Relaxed point defects in InLaN2 (Pna21)

Each is one defect in a periodic cell, named by the atoms that it adds and removes. Nearby atoms may have rearranged, and its site needn't be the most stable one. Unless it was free, the lattice is the bulk crystal's, which may come from another functional.

Sn in place of one In atom (In15La16N32Sn, charge +1), loosely relaxed in r2SCAN:
64
Lattice="0 0 11.6004 -6.6217 -7.6797 5.8002 6.6217 -7.6797 5.8002" pbc="T T T"
N 0.665 -2.809 2.357
In -0.5 -1.014 2.838
N -0.31 -0.852 4.996
N 2.644 -6.658 5.283
N -4.083 -6.607 5.283
N -0.675 -4.864 5.29
La 0.731 -2.889 5.698
In 0.482 -6.685 5.765
In 3.811 -4.862 5.762
In -2.831 -4.815 5.763
N 0.34 -6.813 7.933
N -3.002 -4.724 7.929
N 3.671 -4.694 7.925
N 0.65 -10.484 8.181
N -2.655 -8.712 8.156
N 3.972 -8.717 8.158
N 0.655 -2.799 8.179
In -3.8 -10.531 8.642
La -4.002 -6.751 8.642
La 2.611 -6.738 8.604
La -0.717 -4.79 8.596
In -0.484 -0.984 8.642
In 2.81 -10.52 8.653
In -0.498 -8.666 8.652
N -3.613 -10.691 10.813
N 2.966 -10.646 10.828
N -0.342 -8.537 10.823
N -0.294 -0.79 10.833
N -0.61 -12.644 11.09
N 2.659 -6.651 11.081
N -3.956 -6.643 11.098
N -0.642 -4.865 11.073
La 0.714 -10.549 11.497
La -2.602 -8.637 11.513
La 4.029 -8.617 11.502
La 0.725 -2.907 11.498
Sn 0.486 -14.377 11.568
In 0.498 -6.688 11.558
In -2.801 -4.825 11.556
In 3.813 -4.84 11.551
N 0.338 -14.519 13.643
N 0.335 -6.819 13.727
N -2.972 -4.689 13.725
N 3.647 -4.706 13.719
N 0.647 -10.486 13.97
N -2.657 -8.712 13.983
N 3.984 -8.729 13.986
La -0.705 -12.457 14.423
La -4.006 -6.727 14.357
La 2.607 -6.744 14.393
La -0.706 -4.791 14.404
In -3.805 -10.525 14.45
In 2.808 -10.533 14.452
In -0.499 -8.668 14.458
N -3.637 -10.663 16.623
N 2.977 -10.658 16.621
N -0.365 -8.53 16.63
N -0.645 -12.549 16.881
La 0.705 -10.552 17.306
La -2.623 -8.62 17.29
La 3.996 -8.626 17.293
In 0.505 -14.362 17.355
N 0.34 -14.492 19.518
La -0.711 -12.465 20.173

Sn in place of one In atom (In15La16N32Sn, charge -1), loosely relaxed in r2SCAN:
64
Lattice="0 0 11.6004 -6.6217 -7.6797 5.8002 6.6217 -7.6797 5.8002" pbc="T T T"
N 0.651 -2.754 2.294
In -0.504 -0.949 2.783
N -0.367 -0.775 4.934
N -0.527 -4.822 5.221
N 2.641 -6.613 5.287
N -3.389 -6.849 5.512
In 0.493 -6.681 5.744
In -2.659 -4.839 5.766
In 3.641 -4.746 5.807
La 0.617 -2.797 5.774
N 0.301 -6.838 7.921
N -2.876 -4.638 7.925
N 3.528 -4.701 7.986
N 0.654 -10.508 8.204
N 3.932 -8.728 8.182
N -2.635 -8.739 8.32
N 0.613 -2.758 8.282
La -3.978 -6.719 8.366
La 2.559 -6.75 8.627
In 2.82 -10.574 8.671
In -3.844 -10.528 8.691
In -0.474 -8.692 8.72
La -0.669 -4.784 8.676
In -0.536 -0.926 8.652
N 3.023 -10.704 10.832
N -0.436 -0.72 10.828
N -3.817 -10.585 10.862
N -0.318 -8.525 10.878
N -3.961 -6.608 10.888
N 2.65 -6.655 11.1
N -0.644 -4.855 11.15
N -0.881 -12.37 11.208
Sn 0.454 -14.199 11.392
La 0.722 -10.57 11.52
La -2.651 -8.576 11.451
La 4.016 -8.617 11.471
La 0.673 -2.805 11.453
In 0.506 -6.672 11.602
In -2.821 -4.874 11.566
In 3.813 -4.846 11.569
N 0.299 -14.468 13.507
N 0.345 -6.815 13.763
N -3.001 -4.774 13.752
N 3.689 -4.678 13.752
N 3.939 -8.681 13.946
N 0.673 -10.51 13.968
N -2.658 -8.709 13.974
La -0.769 -12.449 14.314
La 2.609 -6.71 14.423
La -0.685 -4.752 14.366
In -3.834 -10.493 14.496
In 2.837 -10.518 14.457
In -0.49 -8.686 14.456
La -3.999 -6.759 14.676
N 3.025 -10.675 16.626
N -0.148 -8.603 16.605
N -3.705 -10.7 16.655
N -0.677 -12.557 16.787
In 0.541 -14.335 17.315
La 0.766 -10.662 17.294
La 3.947 -8.601 17.328
La -2.382 -8.831 17.433
N 0.385 -14.5 19.468
La -0.672 -12.495 20.293

Sn in place of one In atom (In15La16N32Sn, charge +1), relaxed in HSE06:
64
Lattice="0 0 11.6004 -6.6217 -7.6797 5.8002 6.6217 -7.6797 5.8002" pbc="T T T"
N 0.664 -2.802 2.347
In -0.5 -1.008 2.841
N -0.324 -0.85 4.998
N 2.649 -6.658 5.275
N -4.078 -6.607 5.272
N -0.68 -4.877 5.279
La 0.707 -2.892 5.695
In 0.484 -6.692 5.768
In 3.806 -4.858 5.769
In -2.834 -4.811 5.774
N 0.351 -6.816 7.935
N -2.985 -4.716 7.937
N 3.681 -4.689 7.931
N -2.658 -8.717 8.15
N 0.65 -10.477 8.169
N 3.969 -8.722 8.151
N 0.655 -2.787 8.167
La -3.996 -6.744 8.634
La 2.619 -6.733 8.604
La -0.7 -4.787 8.593
In -0.487 -0.978 8.65
In -3.801 -10.534 8.655
In 2.81 -10.526 8.659
In -0.499 -8.662 8.659
N -3.633 -10.693 10.824
N 2.953 -10.649 10.833
N -0.347 -8.54 10.829
N -0.3 -0.777 10.838
N -0.615 -12.657 11.081
N -3.953 -6.64 11.086
N 2.663 -6.648 11.072
N -0.643 -4.871 11.063
La 0.701 -10.563 11.495
La -2.607 -8.643 11.511
La 4.021 -8.622 11.503
La 0.707 -2.9 11.496
Sn 0.496 -14.374 11.567
In 0.499 -6.691 11.56
In -2.801 -4.82 11.563
In 3.813 -4.837 11.56
N 0.35 -14.521 13.637
N 0.349 -6.822 13.728
N -2.961 -4.689 13.731
N 3.664 -4.699 13.726
N 0.648 -10.477 13.96
N -2.659 -8.717 13.974
N 3.981 -8.729 13.977
La -0.691 -12.459 14.415
La -4.004 -6.726 14.36
La 2.618 -6.736 14.394
La -0.695 -4.79 14.402
In -3.807 -10.528 14.461
In 2.809 -10.533 14.463
In -0.5 -8.663 14.464
N -3.652 -10.667 16.632
N 2.966 -10.659 16.63
N -0.375 -8.531 16.634
N -0.646 -12.557 16.867
La 0.697 -10.558 17.305
La -2.634 -8.622 17.291
La 3.998 -8.63 17.295
In 0.505 -14.368 17.357
N 0.348 -14.495 19.519
La -0.695 -12.465 20.175

Sn in place of one In atom (In15La16N32Sn, atomic moments summing to 0.5 μB), relaxed in HSE06:
64
Lattice="0 0 11.6004 -6.6217 -7.6797 5.8002 6.6217 -7.6797 5.8002" pbc="T T T"
N 0.658 -2.806 2.346
In -0.508 -1.009 2.839
N -0.331 -0.849 4.998
N 2.66 -6.663 5.271
N -4.064 -6.615 5.267
N -0.667 -4.875 5.277
La 0.7 -2.89 5.7
In 0.493 -6.692 5.766
In 3.808 -4.854 5.768
In -2.828 -4.811 5.771
N 0.356 -6.819 7.934
N -2.974 -4.716 7.936
N 3.689 -4.69 7.932
N -2.666 -8.709 8.149
N 3.957 -8.714 8.147
N 0.644 -10.481 8.168
N 0.65 -2.79 8.167
La -3.993 -6.737 8.64
La 2.618 -6.726 8.608
La -0.693 -4.789 8.597
In -0.495 -0.979 8.646
In -3.805 -10.534 8.653
In 2.808 -10.526 8.658
In -0.505 -8.664 8.657
N -3.646 -10.689 10.824
N 2.948 -10.648 10.833
N -0.352 -8.539 10.828
N -0.31 -0.783 10.835
N -0.608 -12.65 11.08
N 2.671 -6.655 11.069
N -3.942 -6.647 11.085
N -0.636 -4.87 11.059
La 0.699 -10.558 11.5
La -2.604 -8.65 11.516
La 4.023 -8.628 11.51
La 0.702 -2.901 11.5
Sn 0.5 -14.376 11.565
In 0.505 -6.692 11.559
In -2.797 -4.82 11.561
In 3.816 -4.837 11.557
N 0.358 -14.522 13.642
N 0.352 -6.822 13.728
N -2.952 -4.689 13.73
N 3.672 -4.698 13.724
N 0.641 -10.478 13.958
N -2.669 -8.71 13.972
N 3.968 -8.719 13.975
La -0.686 -12.459 14.418
La -4.004 -6.719 14.363
La 2.614 -6.727 14.4
La -0.691 -4.792 14.409
In -3.809 -10.529 14.46
In 2.806 -10.534 14.46
In -0.507 -8.663 14.461
N -3.661 -10.668 16.632
N 2.957 -10.66 16.629
N -0.379 -8.53 16.633
N -0.64 -12.554 16.864
La 0.691 -10.555 17.308
La -2.632 -8.631 17.296
La 3.994 -8.637 17.3
In 0.511 -14.368 17.353
N 0.353 -14.496 19.516
La -0.691 -12.467 20.179

Sn in place of one In atom (In15La16N32Sn, charge -1), loosely relaxed in HSE06:
64
Lattice="0 0 11.6004 -6.6217 -7.6797 5.8002 6.6217 -7.6797 5.8002" pbc="T T T"
N 0.649 -2.751 2.296
In -0.505 -0.944 2.791
N -0.38 -0.778 4.943
N -0.522 -4.818 5.221
N 2.643 -6.609 5.277
N -3.346 -6.83 5.486
In 0.494 -6.683 5.748
In -2.656 -4.824 5.772
In 3.649 -4.746 5.807
La 0.625 -2.795 5.773
N 0.319 -6.838 7.928
N -2.877 -4.635 7.931
N 3.545 -4.696 7.984
N 0.651 -10.508 8.198
N 3.932 -8.737 8.174
N -2.635 -8.742 8.311
N 0.608 -2.752 8.271
La -3.974 -6.718 8.362
La 2.578 -6.746 8.623
In 2.817 -10.58 8.681
In -3.841 -10.533 8.69
In -0.473 -8.688 8.722
La -0.67 -4.784 8.674
In -0.532 -0.917 8.666
N 3.007 -10.7 10.838
N -0.454 -0.728 10.84
N -3.813 -10.587 10.859
N -0.333 -8.521 10.878
N -3.962 -6.607 10.882
N 2.654 -6.645 11.087
N -0.642 -4.864 11.135
N -0.877 -12.388 11.2
Sn 0.438 -14.213 11.388
La 0.704 -10.568 11.518
La -2.661 -8.575 11.453
La 4.003 -8.618 11.478
La 0.663 -2.804 11.463
In 0.509 -6.677 11.6
In -2.819 -4.878 11.572
In 3.814 -4.835 11.566
N 0.305 -14.471 13.504
N 3.696 -4.68 13.749
N 0.359 -6.819 13.759
N -2.985 -4.769 13.758
N 3.942 -8.693 13.942
N 0.665 -10.497 13.958
N -2.665 -8.715 13.966
La -0.754 -12.453 14.312
La 2.621 -6.715 14.42
La -0.675 -4.764 14.372
In -3.839 -10.498 14.5
In 2.829 -10.522 14.462
In -0.497 -8.675 14.464
La -3.991 -6.75 14.692
N 3.006 -10.688 16.628
N -0.157 -8.602 16.61
N -3.719 -10.696 16.656
N -0.672 -12.563 16.78
In 0.541 -14.343 17.322
La 0.75 -10.655 17.299
La 3.935 -8.611 17.329
La -2.395 -8.815 17.431
N 0.391 -14.497 19.475
La -0.665 -12.496 20.293
